Relaxed point defects in Rb2HfW3O12 (R-3m)

Each is one defect in a periodic cell, named by the atoms that it adds and removes. Nearby atoms may have rearranged, and its site needn't be the most stable one. Unless it was free, the lattice is the bulk crystal's, which may come from another functional.

Rb in place of one O atom (Hf4O47Rb9W12, charge +2, atomic moments summing to 1 μB), loosely relaxed in r2SCAN:
72
Lattice="-7.3065 -4.2184 6.0677 0 8.4368 6.0677 -7.3065 4.2184 -6.0677" pbc="T T T"
W -7.392 2.057 -2.911
W -5.605 5.143 -2.927
O -7.314 5.687 -2.704
O -8.644 3.314 -2.586
O -5.916 3.371 -2.535
O -9.472 5.496 -1.27
O -4.954 5.536 -1.193
O -7.192 1.519 -1.137
Rb -3.819 2.095 -0.717
Rb -11.014 2.022 -0.626
Hf -10.83 6.437 -0.077
Rb -7.149 8.374 0.2
Rb -7.548 4.106 0.674
O -11.018 4.755 1.068
O -1.377 0.524 1.244
O -5.781 0.608 1.163
O -8.7 0.803 1.245
O -9.493 7.24 1.191
O -13.062 0.646 1.278
O -5.023 6.973 1.33
O -7.106 10.899 1.334
O -3.045 5.085 1.693
O -4.946 2.844 2.102
O -2.409 2.674 2.471
O -12.392 2.857 2.635
O -9.701 2.949 2.586
O -3.678 0.334 2.7
O -7.345 6.799 2.699
O -8.601 9.16 2.749
O -10.936 0.536 2.759
O -5.863 9.054 2.833
W -2.008 0.971 2.936
W -5.594 1.09 2.928
W -3.889 4.092 2.925
W -11.2 4.226 2.891
W -9.268 1.165 2.989
O -12.459 5.541 3.133
W -9.348 7.325 3.085
W -5.641 7.268 3.088
O -7.247 1.764 3.218
Rb -0.333 4.262 3.201
W -7.357 -1.935 3.252
O -5.236 5.221 3.328
O -9.71 5.546 3.283
O -11.023 7.945 3.317
O -3.611 7.429 3.534
O -5.979 -0.621 3.582
O -8.604 -0.545 3.611
O -4.936 1.774 4.554
O -3.181 3.975 4.613
O -13.149 7.501 4.748
O -11.088 3.877 4.78
O -1.299 7.449 4.785
O -9.404 1.58 4.861
O -5.907 7.293 4.941
O -8.779 7.54 4.863
O -7.25 -2.609 4.981
Rb -7.566 4.423 5.2
Hf -10.867 2.344 6.032
Rb -7.091 0.489 6.062
Hf -14.486 8.276 6.094
Hf -7.327 8.279 6.098
Rb -3.605 6.421 6.661
Rb -10.986 6.471 6.803
O -5.048 3.054 7.176
O -9.597 3.439 7.271
O -7.473 6.764 7.47
O -7.497 2.739 8.593
O -6.147 5.04 8.797
W -5.675 3.276 8.937
W -9.209 3.582 9.101
O -9.084 5.359 9.146

Hf in place of one O atom (Hf5O47Rb8W12, charge +2), loosely relaxed in r2SCAN:
72
Lattice="-7.3065 -4.2184 6.0677 0 8.4368 6.0677 -7.3065 4.2184 -6.0677" pbc="T T T"
Hf -7.319 4.177 -5.986
W -5.785 5.12 -2.985
O -7.453 5.77 -2.802
O -8.836 3.292 -2.68
O -6.1 3.39 -2.664
O -5.21 5.544 -1.254
O -7.306 1.673 -1.182
O -9.469 5.544 -1.233
Rb -7.349 8.283 -0.808
Rb -3.711 1.999 -0.677
Rb -11.023 2.007 -0.632
Hf -10.777 6.518 -0.005
Hf -7.17 0.093 0.066
Hf -3.934 6.345 0.078
Rb -7.411 4.139 0.725
O -8.718 0.914 1.14
O -3.706 4.638 1.089
O -11 4.731 1.059
O -5.256 7.248 1.142
O -1.593 0.642 1.219
O -13.158 0.691 1.199
O -7.47 10.918 1.242
O -5.978 1.053 1.445
O -9.346 6.968 1.398
O -12.513 2.829 2.482
O -9.767 2.835 2.485
O -2.346 2.8 2.571
W -11.272 4.081 2.734
O -5.924 9.236 2.729
O -11.082 0.46 2.787
O -8.643 8.975 2.836
O -3.853 0.589 2.862
W -9.349 0.826 2.865
O -5.06 3.088 2.853
W -3.555 4.097 2.923
O -7.121 6.709 2.918
O -3.494 7.904 2.909
W -2.062 0.794 3.038
O -2.154 5.589 2.981
W -7.415 10.286 3.018
W -7.232 -2.145 3.142
W -5.415 7.331 3.109
W -12.69 7.405 3.094
O -12.394 5.476 3.243
W -5.735 1.178 3.289
W -9.098 7.033 3.262
O -4.762 5.662 3.411
O -8.76 -0.752 3.519
O -9.304 5.135 3.51
O -7.524 1.939 3.631
O -6.178 -0.571 3.684
O -10.843 7.519 3.658
Hf -8.982 3.192 4.417
O -11.024 3.574 4.641
O -3.337 3.926 4.822
O -1.456 7.525 4.794
O -7.398 -2.6 4.946
O -13.254 7.539 4.861
O -5.604 7.779 4.928
O -5.111 1.61 4.984
O -8.505 7.425 4.991
Rb -6.355 4.821 5.748
O -9.251 2.79 6.34
Rb -7.462 0.062 6.824
Rb -11.048 6.187 6.902
Rb -3.252 6.285 6.915
O -4.769 3.212 7.388
O -7.125 6.95 7.462
O -7.244 2.755 8.566
O -8.619 5.044 8.701
O -5.853 5.078 8.932
W -8.985 3.163 9.101

Hf in place of one O atom (Hf5O47Rb8W12, charge +4), loosely relaxed in r2SCAN:
72
Lattice="-7.3065 -4.2184 6.0677 0 8.4368 6.0677 -7.3065 4.2184 -6.0677" pbc="T T T"
W -5.804 5.109 -2.971
O -7.456 5.774 -2.819
O -8.896 3.315 -2.732
O -6.148 3.401 -2.625
O -9.51 5.499 -1.281
O -7.327 1.654 -1.198
O -5.241 5.556 -1.243
Rb -11.06 2.087 -0.704
Rb -3.799 2.111 -0.636
Rb -7.357 8.351 -0.648
Hf -10.784 6.466 -0.021
Hf -7.219 0.088 0.056
Hf -3.951 6.303 0.093
Hf -7.275 12.581 0.075
Rb -7.488 4.095 0.585
O -3.768 4.601 1.11
O -10.995 4.695 1.088
O -1.567 0.623 1.191
O -13.135 0.685 1.218
O -8.771 0.889 1.169
O -5.197 7.266 1.195
O -7.399 10.901 1.237
O -9.372 6.917 1.396
O -6.056 1.058 1.459
O -9.733 2.833 2.547
O -2.435 2.823 2.537
O -12.502 2.853 2.503
O -3.88 0.579 2.778
W -11.221 4.037 2.754
O -8.664 9.002 2.799
O -5.928 9.292 2.765
O -11.08 0.431 2.863
W -9.344 0.781 2.903
W -2.135 1.068 2.922
O -5.146 3.041 2.881
O -7.1 6.795 2.884
W -3.815 4.233 2.986
O -2.161 5.546 2.957
O -3.452 7.968 3.046
W -12.493 7.404 3.122
W -5.266 7.659 3.099
W -7.646 10.456 3.052
W -8.867 6.958 3.204
W -5.765 1.087 3.295
O -12.277 5.497 3.314
O -4.81 5.697 3.394
O -8.737 -0.822 3.492
O -9.321 5.174 3.543
O -10.78 7.666 3.613
O -6.114 -0.649 3.669
O -7.548 1.792 3.7
Hf -8.944 3.141 4.516
O -10.96 3.545 4.676
O -1.359 7.43 4.735
O -3.383 3.885 4.802
O -13.215 7.553 4.832
O -7.4 -2.651 4.899
O -5.625 7.761 4.94
O -5.102 1.534 4.964
O -8.547 7.433 4.987
Rb -6.317 4.858 5.757
O -9.252 2.737 6.432
Rb -7.464 -0.055 6.839
Rb -11.048 6.34 6.756
Rb -3.343 6.446 6.934
O -4.814 3.135 7.364
O -7.133 6.94 7.459
O -7.147 2.704 8.601
O -8.5 4.942 8.599
O -5.773 5.085 8.913
W -8.866 3.016 9.059
W -7.264 6.189 9.155

Hf in place of one O atom (Hf5O47Rb8W12, charge +6), loosely relaxed in r2SCAN:
72
Lattice="-7.3065 -4.2184 6.0677 0 8.4368 6.0677 -7.3065 4.2184 -6.0677" pbc="T T T"
W -5.468 5.05 -2.979
O -7.332 5.761 -2.898
O -8.774 3.375 -2.722
O -6.031 3.406 -2.586
O -9.618 5.456 -1.404
O -5.337 5.628 -1.209
O -7.319 1.632 -1.12
Rb -11.052 2.074 -0.811
Rb -7.298 8.513 -0.759
Rb -3.456 2.102 -0.734
Hf -10.782 6.432 -0.058
Hf -7.349 -0.009 0.049
Hf -7.215 12.511 0.05
Hf -4.07 6.356 0.182
Rb -7.457 4.188 0.529
O -9.143 0.657 0.97
O -10.885 4.614 1.026
O -1.528 0.579 1.124
O -3.776 4.601 1.059
O -13.034 0.578 1.242
O -5.3 7.33 1.236
O -9.38 6.911 1.346
O -7.336 10.88 1.288
O -6.998 1.115 2.074
O -3.878 0.566 2.515
O -12.364 2.789 2.455
O -2.379 2.837 2.485
O -9.553 2.842 2.64
W -9.045 0.967 2.742
O -5.136 2.926 2.738
W -11.205 4.111 2.709
O -8.649 9.028 2.845
W -1.776 1.167 2.879
W -3.842 4.194 2.917
O -2.22 5.537 2.95
O -7.158 6.806 2.905
O -5.905 9.304 2.857
O -10.86 0.564 3.074
W -12.561 7.501 3.056
O -3.501 7.94 3.144
W -7.566 10.479 3.11
W -5.457 0.953 3.245
O -12.295 5.43 3.233
W -8.915 7.06 3.15
W -5.297 7.644 3.166
O -4.865 5.638 3.328
O -8.643 -0.776 3.351
O -10.824 7.702 3.53
O -5.971 -0.747 3.645
O -9.448 5.226 3.555
O -8.226 1.688 4.366
O -10.974 3.422 4.648
Hf -9.045 3.452 4.731
O -3.472 3.811 4.737
O -1.324 7.423 4.692
O -13.221 7.414 4.8
O -7.319 -2.691 4.873
O -5.192 1.49 4.93
O -8.595 7.377 4.997
O -5.71 7.719 4.984
Rb -6.177 4.831 5.774
O -9.45 3.018 6.646
Rb -7.374 0.072 6.764
Rb -11.07 6.431 6.85
Rb -3.255 6.462 6.95
O -4.849 2.973 7.324
O -7.018 6.899 7.426
O -7.184 2.701 8.546
O -8.526 4.974 8.635
O -5.781 5.036 8.864
W -8.903 3.005 9.016
W -7.338 6.257 9.166

Hf in place of one O atom (Hf5O47Rb8W12, charge +3, atomic moments summing to 1 μB), loosely relaxed in r2SCAN:
72
Lattice="-7.3065 -4.2184 6.0677 0 8.4368 6.0677 -7.3065 4.2184 -6.0677" pbc="T T T"
Hf -7.306 4.211 -5.972
W -5.788 5.107 -2.962
O -7.456 5.724 -2.759
O -8.85 3.297 -2.68
O -6.089 3.381 -2.648
O -7.314 1.675 -1.195
O -5.2 5.544 -1.243
O -9.492 5.552 -1.232
Rb -7.352 8.278 -0.758
Rb -11.033 2.004 -0.665
Rb -3.714 2.008 -0.669
Hf -10.788 6.523 -0.004
Hf -7.168 0.104 0.052
Hf -3.916 6.338 0.078
Rb -7.453 4.117 0.622
O -8.727 0.913 1.129
O -3.679 4.646 1.106
O -11.036 4.734 1.06
O -13.15 0.705 1.221
O -1.575 0.675 1.23
O -5.198 7.279 1.156
O -7.457 10.946 1.247
O -5.987 1.061 1.446
O -9.352 6.963 1.4
O -12.538 2.835 2.491
O -9.772 2.843 2.474
O -2.347 2.796 2.583
W -11.283 4.062 2.724
O -5.951 9.229 2.711
O -11.08 0.447 2.8
O -5.05 3.057 2.834
O -8.672 8.999 2.818
O -3.855 0.566 2.851
W -9.352 0.818 2.852
W -3.564 4.077 2.926
O -7.131 6.746 2.89
W -2.069 0.792 3.042
O -2.142 5.584 3.015
O -3.473 7.921 2.961
W -7.419 10.273 3.002
W -5.414 7.323 3.105
W -12.702 7.379 3.099
W -5.749 1.161 3.289
O -12.386 5.468 3.272
W -9.103 7.016 3.26
O -4.775 5.656 3.397
O -8.749 -0.756 3.502
O -9.323 5.155 3.51
O -7.523 1.89 3.625
O -6.148 -0.575 3.684
O -10.826 7.535 3.662
Hf -8.957 3.193 4.413
O -10.991 3.557 4.628
O -3.36 3.933 4.823
O -1.452 7.527 4.825
O -7.39 -2.58 4.934
O -13.234 7.575 4.865
O -5.6 7.786 4.914
O -5.119 1.623 4.97
O -8.485 7.423 4.972
Rb -6.357 4.823 5.769
O -9.224 2.753 6.312
Rb -7.459 0.052 6.806
Rb -11.082 6.219 6.872
Rb -3.278 6.306 6.935
O -4.776 3.208 7.404
O -7.118 6.968 7.462
O -7.237 2.781 8.588
O -8.572 5.035 8.683
O -5.836 5.102 8.924
W -9.003 3.133 9.147
W -7.246 6.258 9.183

Hf in place of one O atom (Hf5O47Rb8W12, charge +5, atomic moments summing to 1 μB), loosely relaxed in r2SCAN:
72
Lattice="-7.3065 -4.2184 6.0677 0 8.4368 6.0677 -7.3065 4.2184 -6.0677" pbc="T T T"
W -5.474 5.064 -2.966
W -7.553 2.079 -2.929
O -7.358 5.776 -2.914
O -8.81 3.371 -2.733
O -6.072 3.395 -2.551
O -9.63 5.46 -1.427
O -5.393 5.662 -1.196
O -7.354 1.623 -1.093
Rb -11.042 2.023 -0.826
Rb -7.284 8.51 -0.79
Rb -3.483 2.086 -0.734
Hf -10.791 6.44 -0.078
Hf -7.204 12.484 0.043
Hf -7.356 -0.019 0.08
Hf -4.083 6.376 0.182
Rb -7.451 4.194 0.574
O -9.156 0.609 1.005
O -10.899 4.607 0.975
O -3.794 4.615 1.048
O -1.519 0.57 1.105
O -13.045 0.547 1.259
O -9.381 6.912 1.336
O -5.294 7.35 1.252
O -7.333 10.865 1.302
O -6.931 1.117 2.051
O -12.364 2.783 2.423
O -3.872 0.577 2.455
O -2.381 2.849 2.453
O -9.511 2.923 2.647
O -5.122 2.948 2.746
W -11.19 4.096 2.663
W -9.084 0.95 2.772
W -1.79 1.181 2.855
W -3.844 4.208 2.915
O -2.216 5.544 2.922
O -7.146 6.802 2.907
O -8.633 9.03 2.856
O -5.893 9.31 2.889
O -10.902 0.588 3.117
W -8.902 7.089 3.145
W -12.546 7.497 3.051
W -5.451 0.922 3.219
O -12.252 5.44 3.218
W -5.294 7.656 3.194
O -3.502 7.939 3.176
O -4.872 5.641 3.343
O -8.599 -0.809 3.402
O -10.814 7.721 3.528
O -9.45 5.259 3.557
O -5.916 -0.775 3.659
O -8.295 1.69 4.4
O -10.997 3.433 4.64
Hf -9.065 3.49 4.714
O -3.441 3.83 4.735
O -1.312 7.405 4.682
O -13.212 7.384 4.798
O -7.293 -2.717 4.885
O -5.208 1.52 4.903
O -8.588 7.379 5
O -5.706 7.72 5.013
Rb -6.196 4.822 5.772
O -9.47 3.05 6.648
Rb -7.362 0.049 6.732
Rb -11.06 6.39 6.849
Rb -3.24 6.445 6.956
O -4.838 2.984 7.311
O -7.011 6.879 7.439
O -7.173 2.671 8.534
O -8.544 4.96 8.628
O -5.772 5.016 8.867
W -8.881 3.01 8.994
W -7.356 6.257 9.182

Hf in place of one Rb atom (Hf5O48Rb7W12, charge +3), loosely relaxed in r2SCAN:
72
Lattice="-7.3065 -4.2184 6.0677 0 8.4368 6.0677 -7.3065 4.2184 -6.0677" pbc="T T T"
O -8.552 3.476 -2.804
O -5.978 3.476 -2.823
O -7.277 5.699 -2.804
Hf -7.265 4.214 -1.236
O -7.254 2.142 -1.098
O -5.465 5.241 -1.098
O -9.049 5.253 -1.069
Rb -3.688 2.073 -0.881
Rb -7.427 8.403 -0.87
Rb -10.897 2.129 -0.841
Hf -7.235 0.355 0.07
Hf -10.587 6.144 0.085
Hf -3.896 6.124 0.063
O -13.093 0.838 1.042
O -1.409 0.865 1.03
O -7.25 10.969 1.029
O -8.632 1.04 1.426
O -5.826 1.028 1.434
O -10.731 4.588 1.441
O -3.816 4.593 1.438
O -9.306 7.021 1.444
O -5.184 7.02 1.424
O -3.578 0.51 2.722
O -10.922 0.601 2.7
W -1.85 1.108 2.743
O -12.325 2.88 2.717
O -2.296 2.861 2.716
O -5.961 9.209 2.699
O -8.638 9.255 2.694
W -7.287 10.455 2.743
W -12.654 1.088 2.759
W -2 7.263 2.948
O -5.057 2.888 3.108
O -9.523 2.959 3.108
O -7.31 6.81 3.097
W -9.043 1.235 3.226
W -3.795 4.153 3.244
W -5.591 7.284 3.215
O -8.719 -0.797 3.322
W -5.486 0.873 3.255
W -11.065 4.352 3.252
W -9.299 7.399 3.265
O -10.982 7.994 3.346
O -5.931 -0.852 3.365
O -12.389 5.547 3.361
O -2.287 5.522 3.382
O -3.64 7.907 3.37
O -7.254 1.458 3.78
O -9.738 5.634 3.798
O -4.954 5.563 3.768
O -7.268 -2.573 4.671
O -13.123 7.626 4.66
O -1.345 7.623 4.689
O -8.724 7.975 4.947
O -9.746 1.04 4.964
O -4.744 1.059 4.965
O -11.248 3.617 4.962
O -3.299 3.632 4.984
O -5.755 7.964 4.965
Rb -7.445 4.252 5.348
Rb -7.408 0.1 6.709
Rb -3.842 6.277 6.702
Rb -11.052 6.152 6.751
O -9.671 2.81 7.207
O -7.265 7.009 7.217
O -4.838 2.815 7.252
O -7.322 2.66 8.519
O -8.709 4.995 8.542
O -6.003 5.013 8.487
W -5.645 3.274 8.844
W -7.549 6.339 8.922
Hf -7.232 4.23 11.847

Hf in place of one W atom (Hf5O48Rb8W11, charge -2), relaxed in r2SCAN:
72
Lattice="-7.3065 -4.2184 6.0677 0 8.4368 6.0677 -7.3065 4.2184 -6.0677" pbc="T T T"
W -7.31 2.11 -3.032
W -5.482 5.272 -3.029
O -8.647 3.419 -2.706
O -5.94 3.433 -2.705
O -7.294 5.738 -2.694
O -7.316 1.674 -1.194
O -9.521 5.437 -1.197
O -5.112 5.544 -1.217
Rb -10.961 2.223 -0.679
Rb -7.358 8.444 -0.666
Rb -3.652 2.116 -0.632
Hf -14.602 0.002 0.001
Hf -7.32 -0.001 0
Hf -3.654 6.3 0.037
Rb -7.231 4.205 0.678
O -3.661 4.628 1.062
O -13.162 0.846 1.201
O -8.761 0.842 1.2
O -5.864 0.765 1.205
O -1.442 0.772 1.207
O -10.96 4.669 1.219
O -9.507 7.121 1.216
O -5.092 7.228 1.195
O -7.303 10.984 1.197
O -10.961 0.542 2.721
O -3.653 0.507 2.707
O -5.131 2.83 2.685
O -2.188 2.837 2.684
O -12.315 2.892 2.69
O -9.605 2.89 2.69
O -7.322 6.924 2.689
O -8.679 9.227 2.709
O -5.969 9.241 2.71
W -9.131 1.054 3.039
W -5.466 1.06 3.028
W -1.84 1.073 3.028
W -10.96 4.218 3.034
Hf -3.665 4.213 3.033
W -9.132 7.384 3.028
W -5.466 7.369 3.039
W -1.842 7.358 3.044
O -10.962 7.894 3.348
O -8.68 -0.789 3.359
O -5.97 -0.806 3.357
O -7.321 1.512 3.375
O -12.315 5.545 3.38
O -9.604 5.547 3.375
O -5.131 5.601 3.376
O -2.191 5.597 3.388
O -3.655 7.926 3.364
O -10.958 3.769 4.848
O -7.301 -2.545 4.872
O -5.093 1.21 4.871
O -9.506 1.319 4.851
O -13.162 7.591 4.87
O -8.76 7.593 4.866
O -5.868 7.665 4.86
O -1.444 7.668 4.863
O -3.672 3.81 5.006
Rb -7.212 4.226 5.389
Hf -3.656 2.14 6.032
Rb -7.383 -0.008 6.741
Rb -10.948 6.212 6.748
Rb -3.65 6.321 6.699
O -5.115 2.892 7.287
O -9.519 3 7.268
O -7.317 6.762 7.262
O -7.296 2.696 8.768
O -8.649 5.018 8.777
O -5.942 5.002 8.774
W -5.483 3.164 9.099
W -7.315 6.322 9.1

Hf in place of one W atom (Hf5O48Rb8W11, charge -1, atomic moments summing to 0.8 μB), relaxed in r2SCAN:
72
Lattice="-7.3065 -4.2184 6.0677 0 8.4368 6.0677 -7.3065 4.2184 -6.0677" pbc="T T T"
W -7.31 2.11 -3.033
W -5.482 5.269 -3.031
O -8.649 3.418 -2.706
O -5.942 3.433 -2.708
O -7.296 5.735 -2.69
O -7.314 1.671 -1.195
O -9.527 5.438 -1.194
O -5.115 5.542 -1.208
Rb -3.652 2.086 -0.678
Rb -10.961 2.218 -0.696
Rb -7.324 8.445 -0.669
Hf -14.6 0.002 0.001
Hf -7.322 0 0
Hf -3.653 6.322 0.014
Rb -7.264 4.203 0.681
O -3.662 4.619 1.047
O -8.759 0.847 1.202
O -5.864 0.769 1.209
O -1.444 0.775 1.211
O -13.165 0.852 1.204
O -10.961 4.654 1.216
O -9.506 7.124 1.206
O -5.087 7.229 1.193
O -7.305 10.987 1.198
O -10.962 0.544 2.729
O -3.653 0.512 2.71
O -5.129 2.835 2.694
O -2.191 2.842 2.692
O -12.314 2.89 2.705
O -9.606 2.888 2.704
O -7.32 6.928 2.684
O -8.678 9.227 2.711
O -5.967 9.243 2.709
W -9.13 1.052 3.035
W -5.466 1.052 3.038
W -1.837 1.067 3.039
W -10.961 4.218 3.034
Hf -3.665 4.214 3.03
W -9.13 7.386 3.031
W -5.466 7.377 3.029
W -1.839 7.362 3.036
O -10.962 7.893 3.34
O -8.679 -0.79 3.356
O -5.968 -0.808 3.357
O -7.32 1.508 3.378
O -12.314 5.548 3.365
O -9.606 5.549 3.359
O -5.13 5.596 3.367
O -2.194 5.591 3.383
O -3.654 7.92 3.362
O -7.304 -2.547 4.871
O -5.089 1.211 4.873
O -9.503 1.316 4.859
O -10.957 3.784 4.852
O -13.164 7.587 4.869
O -8.758 7.588 4.864
O -5.867 7.663 4.856
O -1.445 7.667 4.86
O -3.673 3.816 5.019
Rb -7.249 4.23 5.382
Hf -3.657 2.115 6.056
Rb -7.346 -0.011 6.746
Rb -3.646 6.35 6.745
Rb -10.947 6.216 6.766
O -5.118 2.894 7.279
O -9.524 2.998 7.267
O -7.316 6.765 7.263
O -7.296 2.698 8.766
O -8.651 5.018 8.777
O -5.944 5.002 8.777
W -5.483 3.168 9.104
W -7.317 6.322 9.099

W in place of one O atom (Hf4O47Rb8W13, charge +2, atomic moments summing to 1.8 μB), loosely relaxed in r2SCAN:
72
Lattice="-7.3065 -4.2184 6.0677 0 8.4368 6.0677 -7.3065 4.2184 -6.0677" pbc="T T T"
Hf -7.338 4.203 -5.999
W -8.897 5.683 -3.002
W -7.422 2.393 -2.902
O -5.946 3.409 -2.684
O -7.13 5.863 -2.673
O -8.618 3.693 -2.531
O -7.387 1.641 -1.19
O -5.035 5.405 -1.21
O -9.502 5.777 -1.23
Rb -10.602 2.121 -0.606
Rb -3.713 2.312 -0.638
Rb -7.359 8.522 -0.463
Rb -7.376 4.385 0.652
O -13.121 0.706 1.21
O -5.804 0.685 1.18
O -1.348 1.057 1.247
O -10.871 4.63 1.178
O -5.064 7.141 1.223
O -8.727 0.738 1.251
O -3.497 4.704 1.285
O -9.728 7.321 1.258
O -7.58 11.04 1.3
W -1.86 5.285 2.297
O -4.936 2.819 2.514
O -7.514 7.035 2.503
O -3.449 0.697 2.639
O -12.103 2.793 2.626
O -6.14 9.311 2.567
O -10.85 0.392 2.739
O -9.417 2.844 2.709
O -1.857 3.322 2.811
W -5.221 0.897 2.935
W -5.842 7.571 2.879
O -8.968 9.401 2.88
W -12.507 1.07 2.958
W -10.6 4.184 3.009
W -8.845 0.874 3.136
W -13.025 6.921 3.072
W -9.409 7.651 3.082
W -4.096 4.316 3.203
W -2.169 7.699 3.216
O -5.71 -0.945 3.309
O -5.364 5.542 3.299
O -9.492 5.563 3.292
O -8.488 -0.875 3.427
O -7.16 1.476 3.371
O -12.246 5.315 3.406
O -3.86 8.156 3.372
O -11.162 7.733 3.498
O -5.96 7.591 4.73
O -7.227 -2.68 4.803
O -4.999 1.252 4.764
O -9.489 1.252 4.857
O -10.801 3.755 4.852
O -3.825 3.9 4.937
O -13.421 7.374 4.853
O -8.786 7.558 4.851
O -1.623 7.617 4.936
Rb -7.449 4.192 5.485
Hf -10.999 2.13 5.979
Hf -3.704 2.096 6.123
Hf -7.338 8.383 6.055
Rb -6.584 -0.429 6.471
Rb -11.057 6.494 6.675
Rb -3.71 6.423 6.884
O -5.274 2.699 7.316
O -7.18 6.724 7.275
O -9.465 2.788 7.373
O -8.618 4.979 8.64
O -6.042 4.68 8.727
O -7.434 1.94 8.884
W -7.05 6.149 9.043

W in place of one O atom (Hf4O47Rb8W13, charge +4), loosely relaxed in r2SCAN:
72
Lattice="-7.3065 -4.2184 6.0677 0 8.4368 6.0677 -7.3065 4.2184 -6.0677" pbc="T T T"
W -5.656 5.137 -2.987
O -5.872 3.366 -2.931
W -9.269 5.006 -2.849
O -8.683 3.316 -2.63
O -7.299 5.6 -2.422
O -7.036 1.689 -1.347
O -4.724 5.215 -1.318
O -9.575 5.457 -1.053
Rb -11.083 2.161 -0.685
Rb -7.549 8.294 -0.701
Rb -3.701 2.145 -0.546
Hf -7.072 0.103 -0.101
Hf -0.094 0.2 0.127
Hf -3.868 6.207 0.128
Rb -7.366 4.138 0.665
O -8.585 1.115 0.983
O -5.483 6.898 0.98
O -7.447 11.082 1.177
O -5.853 0.9 1.33
O -13.354 1.143 1.261
O -3.516 4.631 1.271
O -11.175 4.702 1.331
O -1.523 0.884 1.392
O -9.563 7.143 1.359
O -11.066 0.621 2.254
O -5.94 9.122 2.437
O -3.523 7.655 2.479
W -9.335 0.882 2.595
O -9.665 2.989 2.645
O -8.632 9.133 2.709
O -4.903 2.894 2.776
O -7.274 6.743 2.805
O -3.731 0.46 2.905
O -2.18 2.85 2.922
W -5.377 7.226 2.893
W -7.274 10.307 2.866
O -12.465 2.947 2.995
W -3.531 4.029 3.077
W -11.276 4.278 3.065
O -8.876 -0.743 3.231
W -5.636 1.043 3.195
W -9.036 7.17 3.156
W -1.729 7.353 3.245
W -12.668 7.567 3.207
O -4.922 5.55 3.334
O -2.245 5.593 3.4
O -6.202 -0.705 3.514
O -7.339 1.859 3.506
O -9.675 5.503 3.501
O -12.365 5.613 3.646
O -10.927 7.917 3.562
W -8.889 2.675 4.388
O -5.627 7.726 4.684
O -7.57 -2.512 4.815
O -10.643 3.593 4.898
O -8.598 7.657 4.902
O -13.304 7.786 4.936
O -5.131 1.358 4.959
O -3.641 3.869 4.97
O -1.705 7.782 4.962
Rb -6.466 4.738 5.695
O -8.957 2.118 6.102
Hf -3.673 2.208 6.141
Rb -10.945 6.224 6.722
Rb -7.281 -0.086 7.018
Rb -3.347 6.322 7.051
O -7.273 6.929 7.305
O -5.085 2.933 7.481
O -8.688 4.94 8.643
O -5.942 5.095 8.814
O -7.345 2.704 8.865
W -7.39 6.31 9.064

W in place of one O atom (Hf4O47Rb8W13, charge +3, atomic moments summing to 0.9 μB), loosely relaxed in r2SCAN:
72
Lattice="-7.3065 -4.2184 6.0677 0 8.4368 6.0677 -7.3065 4.2184 -6.0677" pbc="T T T"
W -5.642 5.161 -2.991
O -5.87 3.376 -2.933
W -9.246 5.007 -2.844
O -8.673 3.314 -2.625
O -7.306 5.617 -2.432
O -7.019 1.694 -1.341
O -4.753 5.237 -1.299
O -9.572 5.455 -1.048
Rb -11.078 2.137 -0.676
Rb -7.552 8.291 -0.719
Rb -3.701 2.162 -0.553
Hf -7.066 0.106 -0.096
Hf -0.101 0.194 0.117
Hf -3.881 6.233 0.153
Rb -7.38 4.159 0.727
O -8.567 1.123 0.991
O -5.522 6.905 0.974
O -13.358 1.132 1.249
O -7.447 11.079 1.174
O -5.814 0.881 1.314
O -3.521 4.626 1.261
O -11.161 4.695 1.319
O -1.528 0.875 1.389
O -9.562 7.151 1.355
O -11.066 0.659 2.293
O -5.917 9.125 2.441
O -3.546 7.614 2.451
W -9.315 0.897 2.615
O -9.638 3.025 2.661
O -8.608 9.144 2.711
O -4.892 2.893 2.76
O -7.29 6.755 2.821
O -3.715 0.469 2.911
O -2.171 2.853 2.921
W -5.426 7.203 2.895
W -7.243 10.32 2.869
O -12.47 2.942 2.967
W -3.522 4.034 3.071
W -11.24 4.253 3.06
O -8.876 -0.76 3.198
W -5.614 1.04 3.182
W -9.094 7.203 3.172
W -1.743 7.365 3.219
W -12.7 7.541 3.201
O -4.949 5.528 3.325
O -7.322 1.9 3.425
O -2.265 5.584 3.397
O -6.199 -0.685 3.515
O -9.649 5.51 3.514
O -12.313 5.614 3.644
O -10.922 7.918 3.556
W -8.859 2.62 4.419
O -5.622 7.721 4.689
O -7.584 -2.519 4.809
O -10.662 3.569 4.893
O -8.6 7.674 4.911
O -13.31 7.768 4.941
O -1.718 7.785 4.944
O -5.141 1.372 4.954
O -3.65 3.861 4.965
Rb -6.473 4.735 5.691
Hf -3.678 2.202 6.144
O -8.992 2.174 6.173
Rb -10.918 6.204 6.723
Rb -7.279 -0.061 7.047
Rb -3.341 6.317 7.062
O -7.253 6.922 7.292
O -5.092 2.926 7.471
O -8.721 4.913 8.622
O -5.973 5.062 8.815
O -7.358 2.645 8.881
W -7.392 6.319 9.059
